Relaxed structures from a DFT study of one Zr atom on free-standing graphene with a six-atom hole (one ring) whose 6 rim atoms each carry one H

They can include metastable forms and reference structures, such as a clean host or a free molecule. Learned potentials proposed many of the starting structures, and made any amorphous part.

A slab (C66H6Zr), relaxed in r2SCAN+rVV10:
73
Lattice="14.7285 0 0 -7.3642 12.7552 0 0 0 14" pbc="T T F"
H 1.622 1.016 5.76
H -5.745 11.74 5.776
C 3.698 0.71 6.335
C -3.666 12.046 6.34
C 2.436 1.405 6.367
C -4.928 11.35 6.377
C 4.922 1.426 6.507
C -2.442 11.33 6.511
C 6.141 0.711 6.567
C 2.446 2.84 6.554
C 4.907 2.83 6.595
C 3.659 3.539 6.625
C 1.218 3.559 6.638
C -3.705 9.218 6.631
C 8.582 9.197 6.646
C -4.917 9.917 6.563
C -2.456 9.927 6.599
C -1.222 12.045 6.568
C 8.583 0.707 6.722
C 7.361 1.417 6.659
H 0.011 1.811 6.673
C 7.356 2.834 6.685
C -0.008 2.889 6.681
C -1.219 3.55 6.749
C 6.128 3.539 6.668
C 8.58 3.544 6.732
C -1.234 4.971 6.743
C 1.221 4.975 6.696
C 3.667 4.961 6.699
C 6.129 4.957 6.713
C 8.582 4.954 6.734
C -2.464 5.677 6.749
C -0.009 5.676 6.727
C 2.448 5.677 6.712
C 4.897 5.667 6.724
C 7.352 5.659 6.73
C 9.813 5.663 6.739
C -2.468 7.089 6.725
C -0.012 7.097 6.73
C 2.448 7.093 6.74
C 4.899 7.079 6.75
C 7.355 7.08 6.729
C 9.812 7.08 6.714
C -3.697 7.795 6.703
C -1.234 7.8 6.715
C 1.218 7.802 6.736
C 6.131 7.786 6.746
C 8.585 7.781 6.7
C -1.235 9.217 6.671
C 1.217 9.213 6.734
C -0.007 9.922 6.687
C 7.358 9.867 6.692
H 7.376 10.946 6.692
C -0.003 11.339 6.66
C 1.219 12.049 6.723
C 11.035 0.72 6.837
C 9.807 1.419 6.778
C 9.81 2.835 6.766
C 12.254 2.828 6.801
C 11.032 3.546 6.776
C 11.034 4.962 6.755
C 3.671 7.794 6.756
C 3.669 9.211 6.779
C 6.145 9.206 6.755
C 2.446 9.921 6.768
C 4.891 9.928 6.805
C 2.443 11.337 6.779
C 3.671 12.036 6.837
H 13.152 0.913 6.908
C 12.219 1.448 6.858
C 4.855 11.308 6.858
H 5.788 11.844 6.905
Zr 2.489 0.01 8.24

A slab (C66H6Zr), relaxed in r2SCAN+rVV10:
73
Lattice="14.7285 0 0 -7.3642 12.7552 0 0 0 14" pbc="T T F"
H 13.155 0.908 5.93
C 8.586 0.712 6.022
C 11.041 0.723 5.977
C 7.369 1.422 6.04
C 9.814 1.422 6
C 12.223 1.446 5.958
H 0.001 1.819 5.979
C 7.365 2.841 6.038
C 9.816 2.836 6.006
C 12.259 2.831 5.979
C -0.001 2.896 6.001
C 6.141 3.549 6.048
C 8.587 3.545 6.025
C 11.039 3.545 6.001
C -1.22 3.556 5.994
C 1.215 3.558 6.034
C -1.229 4.969 6.02
C 1.224 4.971 6.04
C 6.137 4.96 6.046
C 8.586 4.956 6.037
C 11.041 4.963 6.022
C -2.462 5.675 6.03
C -0.004 5.673 6.035
C 2.455 5.677 6.05
C 4.904 5.672 6.05
C 7.361 5.662 6.046
C 9.817 5.662 6.039
C 4.901 7.083 6.05
C 3.675 7.791 6.048
C 3.67 9.209 6.037
C 2.449 9.921 6.033
C 4.89 9.923 6.029
C 2.446 11.335 6.018
C 4.856 11.308 5.995
H 5.789 11.844 5.971
C 1.218 12.05 6.03
C 3.675 12.033 5.991
C 3.689 0.738 6.126
C 6.146 0.717 6.065
H 1.573 0.906 6.108
C 4.918 1.432 6.085
C 2.5 1.452 6.108
C 2.465 2.837 6.067
C 4.911 2.841 6.065
C 3.685 3.551 6.062
C 3.68 4.969 6.052
C -2.463 7.083 6.055
C -0.003 7.095 6.051
C 2.452 7.087 6.051
C 7.359 7.081 6.061
C 9.816 7.074 6.062
C -3.691 7.777 6.072
C -1.225 7.798 6.067
C 1.222 7.797 6.053
C 6.131 7.788 6.058
C 8.583 7.779 6.081
C -3.701 9.205 6.089
C -1.22 9.208 6.1
C 1.218 9.21 6.05
C 6.14 9.202 6.061
C 8.569 9.192 6.122
C -4.922 9.913 6.142
C -2.452 9.919 6.133
C -0.002 9.916 6.067
C 7.356 9.863 6.101
H 7.366 10.939 6.1
C -0.002 11.346 6.056
C -2.458 11.358 6.091
C -3.681 12.061 6.144
C -1.217 12.063 6.074
C -4.896 11.329 6.339
H -5.822 11.864 6.419
Zr -3.629 10.597 8.07

A slab (C66H6Zr), relaxed in r2SCAN+rVV10:
73
Lattice="14.7285 0 0 -7.3642 12.7552 0 0 0 14" pbc="T T F"
H 7.444 10.865 5.763
H 5.686 11.882 5.764
C 6.141 9.221 6.337
C 4.913 9.93 6.336
C 7.374 9.967 6.37
C 4.942 11.371 6.371
C 6.149 7.803 6.507
C 3.681 9.228 6.506
C 11.052 0.748 6.644
C 4.922 7.105 6.565
C 7.373 7.114 6.596
C 3.69 7.816 6.564
C 8.61 7.841 6.628
C 8.611 9.241 6.559
C -4.88 9.946 6.642
C 2.472 9.944 6.594
C 2.483 11.378 6.628
C 3.696 12.079 6.56
C 8.602 0.741 6.714
H 13.168 0.918 6.684
C 7.375 1.45 6.739
C 9.823 1.453 6.7
C 12.244 1.474 6.687
C 7.376 2.87 6.735
C 9.831 2.869 6.73
C 6.155 3.577 6.731
C 8.601 3.582 6.731
C 11.054 3.578 6.744
C 3.698 4.992 6.717
C 6.153 4.991 6.684
C 8.605 4.993 6.715
C 11.058 4.996 6.749
C 2.473 5.7 6.717
C 4.923 5.695 6.657
C 7.377 5.702 6.669
C 9.835 5.705 6.725
C -2.433 7.113 6.739
C 0.018 7.12 6.729
C 2.469 7.112 6.656
C 9.839 7.123 6.702
C -3.661 7.821 6.713
C -1.205 7.824 6.733
C 1.244 7.825 6.682
C -3.655 9.235 6.697
C -1.2 9.241 6.728
C 1.248 9.241 6.667
C -2.433 9.949 6.726
C 0.019 9.949 6.712
C -4.848 11.342 6.684
C -2.431 11.363 6.741
C 0.021 11.372 6.723
H -5.791 11.864 6.681
C -3.669 12.061 6.746
C -1.204 12.076 6.746
C 1.247 12.083 6.701
C 6.157 0.742 6.753
C 3.699 0.753 6.794
C 2.521 1.475 6.844
C 4.931 1.452 6.773
C 0.015 2.922 6.848
C 2.483 2.862 6.825
C 4.927 2.866 6.762
C 12.278 2.854 6.75
C -1.2 3.581 6.798
C 1.235 3.583 6.826
C 3.703 3.577 6.771
C -1.21 4.997 6.774
C 1.244 4.996 6.771
C -2.438 5.704 6.754
C 0.017 5.701 6.761
H 1.59 0.934 6.887
H 0.012 1.846 6.894
Zr 6.135 10.627 8.237

A slab (C66H6Zr), relaxed in r2SCAN+rVV10:
73
Lattice="14.7285 0 0 -7.3642 12.7552 0 0 0 14" pbc="T T F"
H 5.342 11.617 5.863
Zr 6.981 12.299 6.84
C 4.953 11.353 6.946
C 8.595 0.713 7.127
C 11.044 0.699 7.124
C 7.368 1.426 7.15
C 9.82 1.421 7.086
C 7.372 2.844 7.116
C 9.828 2.836 7.065
C 12.285 2.816 7.142
C 11.062 3.539 7.065
C 6.149 3.555 7.146
C 8.6 3.553 7.071
C 6.143 4.968 7.107
C 8.598 4.969 7.062
C 11.055 4.965 7.075
C -2.452 5.68 7.13
C 4.913 5.673 7.129
C 7.371 5.683 7.074
C 9.827 5.681 7.067
C 4.906 7.089 7.11
C 7.364 7.097 7.086
C 9.822 7.102 7.108
C 6.132 7.798 7.091
C 8.589 7.827 7.122
C 3.679 9.212 7.136
C 6.111 9.208 7.116
C 4.901 9.901 7.079
C 3.679 12.049 7.107
C 6.148 0.718 7.23
C 12.273 1.399 7.193
C 4.921 2.846 7.237
C 0.01 2.908 7.246
C -1.217 3.555 7.199
C -1.224 4.974 7.185
C 3.69 4.971 7.195
C 0.003 5.678 7.212
C 2.46 5.679 7.22
C -2.451 7.094 7.152
C 0.003 7.098 7.194
C 2.455 7.091 7.188
C -3.679 7.802 7.155
C -1.225 7.803 7.186
C 1.227 7.801 7.192
C 3.681 7.795 7.152
C -3.676 9.215 7.24
C -1.222 9.22 7.214
C 1.23 9.22 7.182
C 8.577 9.238 7.23
C 0 9.927 7.207
C 2.451 9.922 7.154
C 7.329 9.985 7.217
C 0.004 11.346 7.211
C 2.464 11.343 7.159
C -1.22 12.055 7.249
C 1.231 12.055 7.177
C 4.924 1.43 7.296
H 0.007 1.824 7.267
C 1.228 3.561 7.31
C 3.697 3.557 7.261
C 1.233 4.976 7.255
C -4.906 9.923 7.325
C -2.453 9.929 7.257
C -2.447 11.345 7.303
C 3.698 0.734 7.446
C 2.478 2.846 7.378
C -3.676 12.046 7.431
C 2.526 1.47 7.534
C -4.855 11.312 7.476
H 1.605 0.956 7.79
H -5.761 11.813 7.825
H 13.032 0.926 7.865
H 7.226 10.665 8.137

A slab (C66H6Zr), relaxed in r2SCAN+rVV10:
73
Lattice="14.7285 0 0 -7.3642 12.7552 0 0 0 14" pbc="T T F"
Zr -5.574 11.621 5.541
C 8.567 0.715 6.433
C 11.023 0.733 6.372
H 13.135 0.919 6.352
C 9.79 1.431 6.39
C 12.203 1.458 6.358
H -0.008 1.813 6.376
C 7.342 2.843 6.417
C 9.796 2.848 6.392
C 12.241 2.842 6.379
C -0.017 2.891 6.421
C 6.117 3.549 6.416
C -1.233 3.557 6.409
C 8.567 3.558 6.403
C 11.021 3.56 6.398
C 3.669 4.964 6.415
C 6.124 4.969 6.4
C 8.574 4.975 6.425
C 11.029 4.976 6.448
C 2.447 5.676 6.44
C 4.895 5.679 6.399
C 7.351 5.686 6.421
C 2.449 7.09 6.448
C 4.901 7.099 6.412
C 3.673 7.8 6.435
C 3.671 9.216 6.446
C 2.437 11.342 6.439
C 4.852 11.326 6.408
H 5.791 11.856 6.361
C 3.667 12.045 6.397
C 6.119 0.706 6.538
C 7.341 1.42 6.453
C 2.439 2.822 6.539
C 4.888 2.827 6.463
C 3.659 3.538 6.455
C 1.205 3.551 6.474
C -1.239 4.973 6.452
C 1.219 4.969 6.456
C -2.466 5.681 6.481
C -0.008 5.674 6.467
C 9.806 5.686 6.47
C -0.003 7.092 6.506
C 7.362 7.11 6.468
C 1.222 7.798 6.487
C 6.132 7.823 6.452
C 1.22 9.213 6.498
C 6.141 9.235 6.526
C 2.446 9.926 6.455
C 4.893 9.937 6.46
C -0.009 11.337 6.546
C 1.208 12.051 6.465
C 4.892 1.411 6.551
C -2.456 7.091 6.565
C 9.814 7.1 6.563
C -3.68 7.805 6.644
C -1.225 7.794 6.579
C 8.591 7.811 6.568
C 0 9.919 6.567
C -1.242 12.039 6.614
C -1.222 9.208 6.65
C 7.37 9.922 6.745
C 3.664 0.698 6.765
C 2.463 1.423 6.755
C -3.663 9.203 6.823
C 8.596 9.229 6.794
C -2.436 9.908 6.795
C -2.447 11.327 6.792
C -4.889 9.919 7.003
C -3.686 12.025 6.957
H 1.566 0.935 7.131
H 7.328 10.92 7.183
C -4.876 11.321 7.498
H -5.319 11.595 8.459

A slab (C66H6Zr), relaxed in r2SCAN+rVV10:
73
Lattice="14.7285 0 0 -7.3642 12.7552 0 0 0 14" pbc="T T F"
H 13.118 0.991 5.761
H 5.755 11.715 5.768
C 11.042 0.685 6.338
C 3.679 12.022 6.34
C 12.304 1.382 6.366
C 4.941 11.327 6.374
C 9.818 1.402 6.509
C 2.455 11.306 6.511
C 8.599 0.687 6.566
C 9.833 2.805 6.597
C 12.293 2.815 6.552
C -1.206 3.536 6.631
C 11.081 3.514 6.627
C 3.717 9.194 6.633
C 6.158 9.173 6.646
C 2.469 9.902 6.601
C 4.93 9.893 6.563
C 1.235 12.021 6.567
C 6.157 0.683 6.709
C 7.38 1.393 6.654
H 0 1.787 6.662
C 4.93 2.811 6.75
C 7.383 2.81 6.683
C 0.018 2.865 6.667
C 1.231 3.526 6.729
C 6.16 3.519 6.726
C 8.612 3.514 6.67
C 1.246 4.947 6.731
C 3.706 4.938 6.746
C 6.158 4.93 6.734
C 8.611 4.932 6.717
C 11.073 4.937 6.701
C -1.209 4.951 6.69
C 4.928 5.639 6.738
C 7.389 5.635 6.733
C 9.844 5.643 6.727
C -2.436 5.652 6.711
C 0.021 5.652 6.721
C 2.477 5.653 6.741
C -2.436 7.069 6.738
C 0.024 7.073 6.728
C 2.48 7.065 6.724
C 4.928 7.056 6.716
C 7.385 7.055 6.732
C 9.841 7.055 6.75
C -1.205 7.778 6.733
C 1.247 7.775 6.714
C 3.71 7.772 6.704
C 6.156 7.757 6.703
C 8.611 7.761 6.745
C -1.204 9.188 6.729
C 1.248 9.193 6.672
C 8.596 9.182 6.747
C 7.384 9.843 6.685
C 0.02 9.898 6.685
H 7.366 10.921 6.68
C 0.016 11.315 6.656
C -1.206 12.025 6.711
C 3.705 0.696 6.802
H 1.587 0.887 6.849
C 2.52 1.423 6.815
C 4.933 1.395 6.757
C 2.486 2.804 6.772
C 3.707 3.521 6.759
C -3.658 7.77 6.754
C -3.656 9.186 6.77
C -4.877 9.904 6.788
C -2.433 9.897 6.757
C -4.843 11.284 6.829
C -2.431 11.313 6.761
C -3.658 12.012 6.807
H -5.776 11.82 6.87
Zr 4.893 12.734 8.239

A slab (C66H6Zr), relaxed in r2SCAN+rVV10:
73
Lattice="14.7285 0 0 -7.3642 12.7552 0 0 0 14" pbc="T T F"
H 5.537 11.674 6.275
H 13.004 0.947 6.545
H 7.323 10.724 6.483
H 1.599 0.913 6.947
H -0.001 1.816 7.016
H -5.779 11.827 6.959
C 2.523 1.448 7.13
C 3.696 0.717 7.223
C 2.477 2.828 7.22
C 0.003 2.886 7.219
C 1.223 3.542 7.246
C -4.86 11.302 7.225
C 4.931 11.334 7.239
C 11.034 0.68 7.341
C 4.922 1.415 7.335
C 12.289 1.363 7.322
C -1.224 3.536 7.32
C 3.695 3.541 7.333
C 1.228 4.956 7.342
C 3.671 9.194 7.341
C -4.909 9.913 7.34
C 2.442 9.904 7.348
C 4.891 9.885 7.297
C 7.326 9.968 7.349
C 2.448 11.324 7.339
C -3.68 12.031 7.257
C 3.658 12.032 7.29
C 6.144 0.702 7.393
C 8.589 0.695 7.425
C 7.365 1.409 7.437
C 9.817 1.402 7.422
C 4.918 2.83 7.369
C 12.282 2.796 7.368
C 6.147 3.54 7.442
C -1.229 4.954 7.393
C 3.687 4.955 7.389
C -0.002 5.658 7.384
C 2.455 5.66 7.38
C 4.91 5.659 7.438
C -0.003 7.078 7.416
C 2.45 7.072 7.399
C 4.902 7.075 7.428
C -1.23 7.785 7.437
C 1.22 7.782 7.401
C 3.675 7.777 7.395
C 6.128 7.786 7.431
C -3.682 9.201 7.412
C -1.229 9.201 7.423
C 1.222 9.2 7.391
C 6.11 9.197 7.356
C 8.571 9.227 7.389
C -2.458 9.912 7.4
C -0.007 9.908 7.405
C -2.452 11.328 7.359
C -0.005 11.328 7.403
C -1.226 12.039 7.389
C 1.22 12.036 7.393
C 7.37 2.828 7.463
C 9.824 2.818 7.469
C 8.599 3.535 7.492
C 11.062 3.517 7.461
C 11.052 4.946 7.487
C 6.141 4.954 7.465
C 8.594 4.953 7.509
C -2.456 5.66 7.458
C 7.368 5.667 7.496
C 9.823 5.664 7.509
C -2.457 7.076 7.464
C 7.359 7.085 7.478
C 9.816 7.086 7.494
C -3.684 7.786 7.469
C 8.583 7.812 7.471
Zr 6.821 12.364 7.725

A slab (C66H6Zr), relaxed in r2SCAN+rVV10:
73
Lattice="14.7285 0 0 -7.3642 12.7552 0 0 0 14" pbc="T T F"
Zr -6.78 12.444 6.271
C 4.895 2.824 6.533
C 7.349 2.834 6.541
C 3.654 3.52 6.535
C 6.118 3.541 6.514
C 3.666 4.951 6.509
C 6.124 4.96 6.499
C 8.577 4.962 6.54
C 2.446 5.666 6.528
C 4.894 5.669 6.495
C 7.35 5.674 6.514
C 2.447 7.083 6.529
C 4.902 7.091 6.512
C 7.359 7.093 6.536
C 3.673 7.791 6.534
C 6.135 7.817 6.54
C 6.131 0.701 6.583
C 8.575 0.708 6.604
C 4.902 1.407 6.583
C 7.354 1.416 6.567
C 9.796 1.423 6.65
C 2.434 2.801 6.614
C 9.8 2.838 6.618
C 8.571 3.547 6.557
C 11.023 3.548 6.646
C -1.238 4.961 6.625
C 1.219 4.959 6.581
C 11.031 4.963 6.598
C -2.466 5.668 6.601
C -0.008 5.664 6.589
C 9.808 5.668 6.563
C -2.461 7.08 6.595
C -0.007 7.084 6.57
C 9.815 7.084 6.58
C -3.686 7.786 6.612
C -1.23 7.788 6.592
C 1.221 7.791 6.555
C 8.589 7.794 6.584
C -1.231 9.206 6.612
C 1.219 9.207 6.576
C 3.672 9.207 6.592
C 6.148 9.233 6.625
C -0.002 9.914 6.597
C 2.448 9.918 6.6
C -0.003 11.334 6.602
C 2.441 11.334 6.638
C -1.227 12.043 6.616
C 1.217 12.045 6.61
C 3.689 0.685 6.659
C 11.023 0.724 6.748
C 2.416 1.355 6.658
C 12.242 2.835 6.743
C -1.232 3.547 6.717
C 1.215 3.54 6.652
C -3.682 9.204 6.672
C 8.606 9.208 6.664
C -4.901 9.898 6.721
C -2.45 9.911 6.662
C 4.897 9.921 6.665
C 7.389 9.963 6.673
C -2.452 11.33 6.673
C -3.661 12.041 6.718
C 3.669 12.037 6.727
C 12.196 1.454 6.822
C -0.013 2.889 6.756
C -4.935 11.348 6.771
C 4.847 11.309 6.763
H 13.124 0.919 6.984
H -0.01 1.828 7.01
H 5.772 11.84 6.987
H 1.744 0.968 7.503
H 7.388 10.771 7.475
H -5.543 11.703 7.729

A slab (C66H6Zr), relaxed in r2SCAN+rVV10:
73
Lattice="14.7285 0 0 -7.3642 12.7552 0 0 0 14" pbc="T T F"
Zr -6.123 10.604 5.764
H 13.148 0.914 7.132
H -0.001 1.824 7.145
C 11.04 0.734 7.218
C 9.808 1.433 7.239
C 12.218 1.454 7.174
C 12.256 2.843 7.195
C -0.003 2.9 7.182
C -1.226 3.562 7.197
C 1.21 3.56 7.225
C 11.037 3.557 7.244
C -1.234 4.975 7.245
C 1.22 4.977 7.242
C 6.138 0.722 7.297
C 8.582 0.723 7.257
H 1.572 0.899 7.329
C 4.917 1.434 7.313
C 7.365 1.43 7.271
C 2.497 1.454 7.328
C 2.462 2.835 7.268
C 9.812 2.847 7.251
C 4.909 2.85 7.284
C 7.363 2.851 7.276
C 3.685 3.558 7.271
C 6.138 3.563 7.281
C 8.584 3.557 7.28
C 3.682 4.977 7.264
C 6.134 4.974 7.295
C 8.586 4.972 7.325
C 11.041 4.973 7.295
C -2.463 5.679 7.295
C -0.007 5.681 7.253
C 2.448 5.684 7.259
C 4.903 5.686 7.285
C 7.362 5.683 7.339
C -0.008 7.1 7.28
C 2.443 7.093 7.271
C 4.9 7.104 7.306
C -1.234 7.805 7.325
C 1.214 7.803 7.275
C 3.67 7.801 7.295
C -1.238 9.221 7.338
C 1.21 9.222 7.278
C 3.664 9.215 7.309
C -0.01 9.929 7.294
C 2.442 9.929 7.28
C 2.44 11.343 7.267
C 4.857 11.322 7.322
C -0.011 11.353 7.284
H 5.8 11.844 7.322
C 3.679 12.041 7.262
C -1.237 12.064 7.307
C 1.214 12.056 7.262
C 3.689 0.729 7.368
C 9.815 5.677 7.352
C -2.459 7.093 7.353
C 7.365 7.096 7.409
C 9.817 7.086 7.441
C -3.68 7.796 7.441
C 6.127 7.822 7.377
C 6.126 9.222 7.445
C -2.463 9.924 7.409
C 4.889 9.925 7.363
C -2.473 11.36 7.378
C -3.684 12.059 7.448
C 8.588 7.785 7.497
C -3.671 9.21 7.497
C 7.363 9.949 7.631
C -4.931 11.352 7.633
C 8.597 9.203 7.667
C -4.903 9.911 7.666
H 7.293 10.849 8.236
H -5.678 11.864 8.234

A slab (C66H6), relaxed in r2SCAN+rVV10:
72
Lattice="14.7285 0 0 -7.3642 12.7552 0 0 0 14" pbc="T T F"
C 6.162 9.231 6.938
C 7.38 9.892 6.93
C 4.911 9.953 6.938
H 7.38 10.968 6.906
C 4.875 11.338 6.929
H 5.806 11.876 6.905
C 6.158 0.738 7.007
C 8.602 0.737 6.986
C 3.703 0.752 7.039
C 11.058 0.752 6.975
H 13.171 0.938 6.996
C 7.38 1.445 6.997
C 4.931 1.451 7.024
C 9.829 1.451 6.984
C 12.239 1.476 6.995
C 4.927 2.865 7.024
C 7.38 2.868 6.999
C 9.833 2.865 6.994
C 12.276 2.861 7.016
C -1.202 3.584 7.039
C 3.705 3.576 7.036
C 6.158 3.576 7.007
C 8.602 3.576 6.995
C 11.055 3.576 7.005
C -1.211 4.997 7.024
C 1.243 4.998 7.036
C 3.7 4.995 7.02
C 6.156 4.988 6.998
C 8.604 4.988 6.991
C 11.06 4.995 7.003
C -2.442 5.703 7.007
C 0.016 5.701 7.024
C 2.474 5.703 7.02
C 4.923 5.7 6.999
C 7.38 5.693 6.986
C 9.837 5.7 6.992
C -2.441 7.115 6.998
C 0.016 7.122 7.007
C 2.472 7.115 6.999
C 4.922 7.111 6.979
C 7.38 7.113 6.971
C 9.838 7.111 6.983
C -3.664 7.819 6.986
C -1.208 7.826 6.999
C 1.24 7.826 6.998
C 3.696 7.819 6.979
C 6.153 7.817 6.962
C 8.607 7.817 6.969
C -3.66 9.239 6.985
C -1.207 9.239 6.995
C 1.238 9.239 6.986
C 3.691 9.238 6.962
C 8.598 9.231 6.956
C -2.437 9.949 6.994
C 0.016 9.947 6.991
C 2.468 9.949 6.971
C -4.88 9.954 6.976
C -4.844 11.339 6.996
C -2.433 11.363 7.004
C 0.016 11.37 6.992
C 2.464 11.363 6.969
H -5.775 11.877 6.997
C -3.662 12.063 7.016
C -1.206 12.077 7.003
C 1.237 12.077 6.983
C 3.693 12.062 6.955
H 1.59 0.938 7.094
C 2.522 1.476 7.069
H 0.015 1.847 7.095
C 0.016 2.923 7.07
C 2.485 2.861 7.062
C 1.234 3.584 7.062
